Relaxed structures from a DFT study of Fe on In's site in In2O3 (Ia-3)

They can include metastable forms and reference structures, such as a clean host or a free molecule. Learned potentials proposed many of the starting structures, and made any amorphous part.

A periodic cell (FeIn63O96, net moment 5 μB), relaxed in DD-r2SCAN (23.2% exact exchange):
160
Lattice="-10.079 0 10.079 -10.079 0 -10.079 0 -10.079 -10.079" pbc="T T T"
In -10.447 -10.065 -17.665
O -8.901 -8.976 -16.684
O -11.646 -8.888 -16.232
In -10.084 -7.563 -15.465
In -7.56 -9.737 -15.118
O -13.562 -8.889 -14.01
O -8.971 -8.523 -13.932
O -11.185 -6.597 -13.932
O -6.219 -8.976 -13.552
In -4.673 -10.065 -12.571
In -12.6 -7.557 -12.599
In -7.556 -7.561 -12.599
In -10.421 -5.037 -12.6
O -11.266 -8.973 -11.638
O -8.888 -6.147 -11.636
O -14.012 -8.521 -11.266
O -6.136 -6.607 -11.27
O -11.183 -3.479 -11.267
O -8.519 -8.892 -11.183
O -3.878 -8.55 -11.228
O -11.638 -6.224 -11.184
In -10.078 -7.558 -10.421
In -12.599 -9.737 -10.079
Fe -2.52 -9.743 -10.078
In -7.557 -5.382 -10.077
In -12.599 -4.691 -10.079
In -15.121 -7.558 -9.736
In -5.022 -7.577 -9.748
In -10.099 -2.495 -9.74
O -16.68 -8.892 -8.974
O -6.582 -8.89 -8.974
O -13.561 -6.224 -8.973
O -3.489 -6.235 -8.973
O -8.529 -3.847 -8.978
O -11.694 -1.122 -9.032
O -1.162 -8.55 -8.929
O -11.187 -8.521 -8.891
O -8.974 -6.597 -8.888
O -14.015 -3.479 -8.89
O -3.796 -9.046 -8.601
O -13.932 -8.973 -8.519
O -6.225 -6.153 -8.526
O -16.311 -6.147 -8.521
O -11.272 -3.904 -8.523
O -8.912 -1.105 -8.526
In -17.643 -7.561 -7.558
In -12.599 -7.557 -7.558
In -7.554 -7.56 -7.559
In -2.529 -7.578 -7.58
In -14.778 -5.037 -7.557
In -9.742 -5.033 -7.564
In -4.702 -5.043 -7.558
In -12.612 -2.491 -7.58
In -7.567 -2.52 -7.562
O -8.887 -8.972 -6.595
O -1.195 -6.154 -6.606
O -11.269 -6.14 -6.597
O -16.31 -3.936 -6.596
O -6.231 -3.932 -6.596
O -13.932 -1.1 -6.59
O -16.227 -8.523 -6.225
O -6.134 -8.528 -6.236
O -14.013 -6.597 -6.225
O -3.933 -6.608 -6.236
O -13.559 -3.845 -6.15
O -8.976 -3.482 -6.229
O -11.188 -1.552 -6.249
O -11.636 -8.889 -6.147
O -18.604 -6.23 -6.144
O -8.522 -6.228 -6.146
O -3.486 -3.852 -6.143
O -6.6 -1.191 -6.146
In -10.079 -7.558 -5.38
In -15.119 -2.52 -5.38
In -5.039 -2.517 -5.372
In -7.56 -9.744 -5.039
In -12.603 -5.381 -5.035
In -2.517 -5.381 -5.043
In -17.639 -4.7 -5.039
In -7.56 -4.698 -5.039
In -12.599 -0.34 -5.04
In -15.115 -7.563 -4.692
In -5.041 -7.558 -4.698
In -10.081 -2.517 -4.706
O -13.552 -8.888 -3.926
O -16.674 -6.23 -3.934
O -6.598 -6.228 -3.932
O -11.634 -3.852 -3.935
O -1.561 -3.845 -3.928
O -8.52 -1.191 -3.932
O -8.986 -8.528 -3.842
O -11.187 -6.608 -3.842
O -16.223 -3.484 -3.849
O -6.144 -3.482 -3.849
O -14.011 -1.557 -3.849
O -3.932 -1.552 -3.829
O -6.233 -8.972 -3.483
O -13.925 -6.154 -3.472
O -3.851 -6.14 -3.481
O -18.968 -3.936 -3.482
O -8.889 -3.933 -3.482
O -11.266 -1.107 -3.489
In -12.591 -7.578 -2.498
In -7.566 -7.56 -2.519
In -15.457 -5.043 -2.519
In -10.418 -5.043 -2.52
In -5.378 -5.033 -2.514
In -17.638 -2.521 -2.521
In -12.598 -2.521 -2.52
In -7.553 -2.52 -2.516
In -2.508 -2.491 -2.498
In -14.778 0.001 -2.52
In -9.735 -0.001 -2.52
O -8.895 -6.153 -1.552
O -13.927 -3.935 -1.555
O -3.848 -3.904 -1.555
O -16.308 -1.105 -1.556
O -6.208 -1.105 -1.552
O -11.324 -9.046 -1.477
O -6.146 -6.597 -1.19
O -11.184 -3.485 -1.189
O -19.05 -1.559 -1.19
O -8.966 -1.558 -1.188
O -8.538 -8.89 -1.104
O -11.631 -6.235 -1.105
O -16.673 -3.854 -1.106
O -6.59 -3.847 -1.1
O -13.561 -1.189 -1.105
O -3.426 -1.122 -1.046
In -10.098 -7.577 -0.33
In -15.12 -2.521 -0.341
In -5.021 -2.495 -0.338
In -7.563 -5.382 -0.001
In -12.599 -4.702 0
In -17.644 -0.342 -0.001
In -7.555 -0.342 0.002
In -10.079 -2.521 0.342
O -8.526 -3.854 1.107
O -11.638 -1.189 1.106
O -8.984 -6.607 1.192
O -14.015 -3.485 1.19
O -16.232 -1.558 1.189
O -6.149 -1.559 1.191
O -11.272 -3.935 1.556
O -8.891 -1.105 1.557
In -9.742 -5.043 2.52
In -12.601 -2.521 2.521
In -7.561 -2.521 2.522
In -15.464 -0.001 2.521
In -10.42 0.001 2.521
In -5.363 -0.002 2.503
O -13.933 -1.107 3.49
O -11.188 -1.557 3.85
O -8.976 -3.484 3.85
O -6.594 -1.19 3.93
In -12.6 -0.34 5.041
In -10.08 -2.52 5.381
O -8.526 -1.19 6.15
O -11.267 -1.1 6.591
In -9.757 -0.002 7.577

A periodic cell (FeIn63O96, charge +2, net moment 3 μB), relaxed in r2SCAN:
160
Lattice="-10.1569 0 10.1569 -10.1569 0 -10.1569 0 -10.1569 -10.1569" pbc="T T T"
In -10.534 -10.139 -17.803
O -9.04 -9.039 -16.812
O -11.94 -8.851 -16.533
In -10.176 -7.647 -15.61
In -7.625 -9.821 -15.224
O -13.646 -8.971 -14.118
O -9.056 -8.591 -14.052
O -11.277 -6.656 -14.116
O -6.275 -9.04 -13.658
In -12.693 -7.625 -12.7
In -7.619 -7.618 -12.695
In -10.495 -5.068 -12.701
O -11.348 -9.033 -11.729
O -8.963 -6.196 -11.733
O -14.115 -8.588 -11.36
O -11.275 -3.502 -11.352
O -8.57 -8.956 -11.262
O -3.961 -8.58 -11.274
O -6.181 -6.646 -11.339
O -11.727 -6.269 -11.313
In -10.15 -7.618 -10.501
In -12.693 -9.814 -10.154
In -7.613 -5.415 -10.167
In -12.697 -4.734 -10.164
In -2.569 -9.782 -10.138
In -15.235 -7.623 -9.813
In -5.062 -7.589 -9.781
In -10.147 -2.534 -9.819
O -16.81 -8.968 -9.032
O -6.567 -8.962 -9.024
O -11.268 -8.582 -8.96
O -9.001 -6.648 -8.965
O -13.662 -6.275 -9.046
O -8.581 -3.884 -9.039
O -14.112 -3.506 -8.966
O -11.735 -1.119 -9.038
O -1.298 -8.376 -8.85
O -3.297 -6.385 -8.857
O -14.041 -9.047 -8.581
O -16.441 -6.201 -8.586
O -6.198 -6.197 -8.579
O -11.348 -3.922 -8.587
O -8.975 -1.102 -8.59
O -3.773 -8.859 -8.375
In -10.501 -10.155 -7.612
In -5.425 -10.145 -7.575
In -17.781 -7.622 -7.624
In -12.697 -7.618 -7.617
In -7.614 -7.614 -7.609
Fe -2.54 -7.618 -7.617
In -14.893 -5.081 -7.621
In -9.813 -5.071 -7.617
In -4.704 -5.097 -7.588
In -12.704 -2.535 -7.621
In -7.619 -2.54 -7.617
O -1.308 -6.377 -6.859
O -11.354 -6.189 -6.653
O -14.051 -1.117 -6.668
O -8.954 -9.036 -6.647
O -16.445 -3.972 -6.65
O -6.262 -3.977 -6.644
O -3.782 -6.86 -6.383
O -16.394 -8.588 -6.268
O -6.196 -8.567 -6.263
O -14.126 -6.654 -6.273
O -9.052 -3.491 -6.279
O -11.29 -1.488 -6.273
O -11.733 -8.962 -6.188
O -18.827 -6.274 -6.21
O -8.585 -6.269 -6.202
O -3.502 -3.96 -6.195
O -13.666 -3.875 -6.199
O -6.657 -1.196 -6.195
In -10.16 -7.614 -5.421
In -15.251 -2.555 -5.42
In -5.09 -2.545 -5.414
In -7.634 -9.816 -5.063
In -2.512 -5.454 -5.095
In -12.702 -5.422 -5.08
In -17.795 -4.739 -5.082
In -7.625 -4.734 -5.075
In -12.74 -0.346 -5.09
In -5.067 -7.66 -4.732
In -15.245 -7.619 -4.733
In -10.163 -2.52 -4.738
O -16.824 -6.28 -3.972
O -6.634 -6.289 -3.981
O -11.73 -3.87 -3.971
O -1.568 -3.896 -3.976
O -8.592 -1.196 -3.958
O -13.667 -8.967 -3.92
O -9.051 -8.585 -3.869
O -11.28 -6.649 -3.874
O -16.36 -3.518 -3.882
O -6.199 -3.513 -3.882
O -14.131 -1.573 -3.887
O -3.963 -1.578 -3.882
O -3.885 -6.211 -3.589
O -6.27 -9.051 -3.505
O -14.047 -6.203 -3.505
O -19.119 -3.959 -3.512
O -8.962 -3.955 -3.516
O -11.369 -1.097 -3.523
In -10.5 -5.065 -2.553
In -5.419 -5.084 -2.557
In -9.818 -10.153 -2.52
In -12.701 -7.611 -2.533
In -7.619 -7.618 -2.538
In -15.581 -5.076 -2.544
In -17.774 -2.538 -2.541
In -12.697 -2.54 -2.538
In -7.621 -2.542 -2.536
In -2.54 -2.54 -2.538
In -14.895 -0.015 -2.523
In -9.813 -0.003 -2.532
In -4.743 -0.011 -2.533
O -8.968 -6.185 -1.572
O -14.026 -3.982 -1.553
O -3.878 -3.973 -1.587
O -16.433 -1.124 -1.56
O -6.275 -1.12 -1.565
O -11.353 -9.025 -1.487
O -6.186 -6.651 -1.208
O -11.264 -3.506 -1.19
O -19.195 -1.566 -1.195
O -9.035 -1.562 -1.195
O -8.603 -8.947 -1.095
O -11.748 -6.265 -1.116
O -16.802 -3.883 -1.119
O -6.641 -3.883 -1.123
O -13.664 -1.209 -1.106
O -3.513 -1.183 -1.101
In -10.17 -7.576 -0.344
In -15.232 -2.559 -0.339
In -5.082 -2.546 -0.344
In -7.604 -5.42 -0.013
In -12.655 -4.734 0.013
In -17.769 -0.345 -0.002
In -7.6 -0.34 0.006
In -10.144 -2.525 0.343
O -8.585 -3.888 1.107
O -11.728 -1.204 1.123
O -9.041 -6.669 1.187
O -14.105 -3.592 1.196
O -16.343 -1.588 1.202
O -6.176 -1.555 1.211
O -11.344 -3.962 1.592
O -8.95 -1.107 1.573
In -9.813 -5.091 2.498
In -12.69 -2.545 2.544
In -7.619 -2.54 2.54
In -15.582 -0.009 2.541
O -14.046 -1.158 3.51
O -9.061 -3.524 3.869
O -11.283 -1.573 3.89
O -6.652 -1.191 3.973
In -12.698 -0.345 5.088
In -10.155 -2.533 5.424
O -8.597 -1.197 6.203
O -11.36 -1.107 6.667

A periodic cell (FeIn63O96, charge +1, net moment 4 μB), relaxed in r2SCAN:
160
Lattice="-10.1569 0 10.1569 -10.1569 0 -10.1569 0 -10.1569 -10.1569" pbc="T T T"
In -10.534 -10.132 -17.802
O -8.979 -9.048 -16.827
O -11.74 -8.96 -16.388
In -10.161 -7.621 -15.588
In -7.618 -9.811 -15.235
O -13.662 -8.95 -14.124
O -9.032 -8.588 -14.049
O -11.274 -6.655 -14.045
O -6.257 -9.048 -13.643
In -14.889 -10.155 -12.696
In -4.703 -10.132 -12.668
In -12.696 -7.615 -12.693
In -7.611 -7.625 -12.693
In -10.49 -5.09 -12.705
O -11.349 -9.039 -11.73
O -8.945 -6.201 -11.724
O -14.117 -8.585 -11.352
O -6.148 -6.695 -11.355
O -11.271 -3.503 -11.357
O -8.581 -8.966 -11.274
O -11.724 -6.261 -11.272
O -3.801 -8.677 -11.225
In -10.153 -7.62 -10.499
Fe -2.54 -9.872 -10.157
In -12.697 -9.813 -10.156
In -7.602 -5.438 -10.152
In -12.697 -4.721 -10.156
In -15.24 -7.62 -9.814
In -5.055 -7.645 -9.795
In -10.14 -2.542 -9.844
O -11.863 -1.051 -9.17
O -1.278 -8.677 -9.087
O -16.813 -8.966 -9.039
O -6.641 -8.963 -9.038
O -11.277 -8.585 -8.961
O -9.043 -6.644 -8.958
O -13.67 -6.261 -9.041
O -3.516 -6.279 -9.037
O -8.587 -3.884 -9.047
O -14.122 -3.503 -8.955
O -3.852 -9.119 -8.635
O -14.045 -9.039 -8.582
O -16.448 -6.201 -8.589
O -6.27 -6.204 -8.586
O -11.354 -3.875 -8.595
O -9.031 -1.121 -8.612
In -10.504 -10.155 -7.616
In -17.783 -7.625 -7.619
In -12.698 -7.615 -7.62
In -7.617 -7.615 -7.613
In -2.579 -7.637 -7.634
In -14.904 -5.09 -7.608
In -9.817 -5.064 -7.624
In -4.743 -5.071 -7.613
In -12.734 -2.528 -7.615
In -7.628 -2.537 -7.618
O -8.96 -9.039 -6.65
O -11.359 -6.175 -6.663
O -1.212 -6.22 -6.67
O -16.439 -3.97 -6.647
O -6.28 -3.955 -6.642
O -14.047 -1.119 -6.643
O -16.361 -8.588 -6.264
O -6.189 -8.59 -6.277
O -14.12 -6.655 -6.267
O -3.972 -6.651 -6.275
O -9.048 -3.499 -6.282
O -11.284 -1.559 -6.337
O -11.731 -8.95 -6.189
O -18.75 -6.282 -6.199
O -8.59 -6.267 -6.197
O -13.674 -3.887 -6.194
O -3.512 -3.876 -6.184
O -6.657 -1.197 -6.197
In -10.152 -7.611 -5.428
In -15.245 -2.544 -5.415
In -5.077 -2.531 -5.405
In -7.618 -9.816 -5.078
In -12.698 -5.427 -5.072
In -2.539 -5.427 -5.084
In -17.775 -4.748 -5.078
In -7.618 -4.73 -5.078
In -12.706 -0.336 -5.086
In -10.16 -2.531 -4.751
In -15.232 -7.621 -4.725
In -5.084 -7.611 -4.728
O -16.8 -6.282 -3.956
O -6.647 -6.267 -3.959
O -11.725 -3.876 -3.972
O -1.563 -3.887 -3.962
O -8.58 -1.197 -3.959
O -13.654 -8.96 -3.925
O -9.048 -8.59 -3.879
O -11.265 -6.651 -3.881
O -16.344 -3.523 -3.878
O -6.188 -3.499 -3.874
O -14.117 -1.566 -3.884
O -3.953 -1.559 -3.819
O -6.276 -9.039 -3.506
O -14.024 -6.221 -3.485
O -3.877 -6.175 -3.493
O -19.111 -3.97 -3.509
O -8.956 -3.955 -3.514
O -11.348 -1.111 -3.54
In -12.658 -7.637 -2.522
In -7.62 -7.615 -2.543
In -15.566 -5.09 -2.534
In -10.494 -5.071 -2.543
In -5.419 -5.064 -2.532
In -17.762 -2.55 -2.547
In -12.694 -2.537 -2.545
In -7.608 -2.537 -2.538
In -2.503 -2.528 -2.541
In -9.809 0 -2.543
O -8.966 -6.204 -1.57
O -14.031 -3.962 -1.569
O -3.883 -3.875 -1.561
O -16.427 -1.124 -1.571
O -11.385 -9.119 -1.521
O -6.206 -1.121 -1.544
O -6.193 -6.644 -1.198
O -11.268 -3.505 -1.202
O -19.183 -1.579 -1.208
O -9.018 -1.571 -1.196
O -8.595 -8.963 -1.118
O -11.721 -6.279 -1.119
O -16.797 -3.903 -1.116
O -6.65 -3.884 -1.109
O -13.662 -1.197 -1.119
O -3.375 -1.051 -0.987
In -10.182 -7.645 -0.36
In -15.236 -2.542 -0.344
In -5.097 -2.542 -0.312
In -7.635 -5.438 -0.003
In -12.697 -4.734 0
In -17.775 -0.344 -0.009
In -7.619 -0.344 0.01
In -10.158 -2.542 0.345
O -8.596 -3.902 1.117
O -11.732 -1.197 1.12
O -9.089 -6.694 1.199
O -14.125 -3.505 1.203
O -16.376 -1.571 1.197
O -6.211 -1.579 1.209
O -11.363 -3.962 1.57
O -8.966 -1.124 1.572
In -9.828 -5.09 2.535
In -7.632 -2.55 2.548
In -12.699 -2.537 2.546
In -15.584 0 2.544
In -5.425 -0.008 2.538
O -14.045 -1.111 3.541
O -9.049 -3.523 3.879
O -11.276 -1.566 3.885
O -6.652 -1.203 3.964
In -12.688 -0.337 5.087
In -10.149 -2.544 5.416
O -8.584 -1.203 6.194
O -11.347 -1.119 6.644
In -9.812 -0.008 7.62

A periodic cell (FeIn63O96, net moment 5 μB), relaxed in r2SCAN:
160
Lattice="-10.1569 0 10.1569 -10.1569 0 -10.1569 0 -10.1569 -10.1569" pbc="T T T"
In -10.528 -10.142 -17.801
O -8.97 -9.044 -16.813
O -11.738 -8.958 -16.357
In -10.161 -7.621 -15.585
In -7.618 -9.812 -15.235
O -13.667 -8.959 -14.116
O -9.04 -8.587 -14.041
O -11.274 -6.649 -14.041
O -6.267 -9.044 -13.657
In -4.709 -10.142 -12.669
In -12.697 -7.615 -12.696
In -7.614 -7.62 -12.697
In -10.503 -5.076 -12.698
O -11.352 -9.041 -11.729
O -8.959 -6.196 -11.728
O -14.119 -8.585 -11.352
O -6.186 -6.657 -11.356
O -11.272 -3.505 -11.353
O -8.583 -8.962 -11.27
O -3.914 -8.615 -11.319
O -11.729 -6.271 -11.273
In -10.156 -7.617 -10.502
In -12.697 -9.811 -10.156
Fe -2.54 -9.825 -10.157
In -7.615 -5.424 -10.155
In -12.697 -4.727 -10.156
In -15.238 -7.617 -9.811
In -5.059 -7.635 -9.826
In -10.177 -2.515 -9.815
O -11.789 -1.129 -9.102
O -16.811 -8.962 -9.043
O -6.631 -8.96 -9.042
O -11.275 -8.585 -8.961
O -1.166 -8.615 -8.994
O -9.041 -6.65 -8.958
O -13.665 -6.271 -9.04
O -3.514 -6.282 -9.042
O -8.595 -3.879 -9.046
O -14.122 -3.505 -8.96
O -3.821 -9.116 -8.674
O -14.042 -9.04 -8.584
O -16.435 -6.196 -8.585
O -6.271 -6.203 -8.592
O -11.358 -3.934 -8.587
O -8.983 -1.115 -8.591
In -17.779 -7.62 -7.616
In -12.697 -7.615 -7.617
In -7.611 -7.618 -7.617
In -2.546 -7.637 -7.641
In -14.891 -5.076 -7.615
In -9.816 -5.072 -7.622
In -4.737 -5.083 -7.617
In -12.709 -2.511 -7.638
In -7.625 -2.54 -7.62
O -1.202 -6.203 -6.659
O -8.956 -9.04 -6.647
O -11.354 -6.189 -6.648
O -16.434 -3.964 -6.648
O -6.277 -3.962 -6.648
O -14.041 -1.109 -6.643
O -16.354 -8.587 -6.272
O -6.182 -8.594 -6.284
O -3.96 -6.661 -6.284
O -14.12 -6.649 -6.272
O -9.044 -3.508 -6.276
O -11.276 -1.564 -6.296
O -11.727 -8.959 -6.197
O -18.746 -6.277 -6.193
O -8.587 -6.275 -6.195
O -13.662 -3.876 -6.199
O -3.511 -3.884 -6.193
O -6.653 -1.199 -6.196
In -10.157 -7.617 -5.422
In -15.236 -2.539 -5.423
In -5.078 -2.537 -5.415
In -7.618 -9.819 -5.078
In -12.701 -5.424 -5.073
In -2.536 -5.424 -5.083
In -17.775 -4.736 -5.078
In -7.618 -4.734 -5.078
In -12.696 -0.342 -5.078
In -15.232 -7.621 -4.728
In -5.08 -7.617 -4.734
In -10.159 -2.537 -4.741
O -13.656 -8.958 -3.956
O -16.805 -6.277 -3.963
O -6.65 -6.275 -3.961
O -11.725 -3.884 -3.963
O -1.574 -3.876 -3.957
O -8.584 -1.199 -3.96
O -9.055 -8.594 -3.872
O -11.277 -6.661 -3.872
O -16.35 -3.509 -3.88
O -6.193 -3.508 -3.88
O -14.118 -1.57 -3.88
O -3.961 -1.564 -3.86
O -6.28 -9.04 -3.509
O -14.034 -6.203 -3.497
O -3.882 -6.189 -3.508
O -19.116 -3.964 -3.508
O -8.96 -3.962 -3.508
O -11.351 -1.117 -3.515
In -12.69 -7.637 -2.515
In -7.626 -7.618 -2.539
In -15.577 -5.081 -2.539
In -10.499 -5.083 -2.539
In -5.421 -5.072 -2.534
In -17.775 -2.539 -2.54
In -12.695 -2.541 -2.54
In -7.611 -2.54 -2.536
In -2.528 -2.511 -2.518
In -14.892 0.001 -2.539
In -9.809 -0.001 -2.54
O -8.966 -6.203 -1.564
O -14.036 -3.963 -1.569
O -3.879 -3.934 -1.569
O -16.433 -1.114 -1.569
O -6.254 -1.115 -1.565
O -11.416 -9.116 -1.482
O -6.196 -6.65 -1.198
O -11.272 -3.51 -1.197
O -19.197 -1.573 -1.197
O -9.033 -1.571 -1.196
O -8.606 -8.96 -1.114
O -11.723 -6.282 -1.114
O -16.804 -3.884 -1.117
O -6.642 -3.879 -1.11
O -13.665 -1.197 -1.116
O -3.448 -1.129 -1.054
In -10.178 -7.635 -0.331
In -15.237 -2.54 -0.344
In -5.06 -2.515 -0.341
In -7.622 -5.424 -0.001
In -12.697 -4.738 0
In -17.781 -0.345 -0.001
In -7.612 -0.345 0.002
In -10.157 -2.54 0.345
O -8.59 -3.884 1.118
O -11.729 -1.197 1.117
O -9.051 -6.657 1.2
O -14.122 -3.51 1.198
O -16.361 -1.571 1.197
O -6.197 -1.573 1.198
O -11.357 -3.963 1.57
O -8.96 -1.114 1.57
In -9.816 -5.081 2.54
In -12.698 -2.541 2.541
In -7.619 -2.539 2.541
In -15.584 -0.001 2.541
In -10.501 0.001 2.54
In -5.402 -0.001 2.52
O -14.042 -1.117 3.516
O -9.044 -3.509 3.881
O -11.276 -1.57 3.881
O -6.645 -1.197 3.958
In -12.698 -0.342 5.079
In -10.158 -2.539 5.424
O -8.592 -1.197 6.2
O -11.353 -1.109 6.644
In -9.834 -0.001 7.638
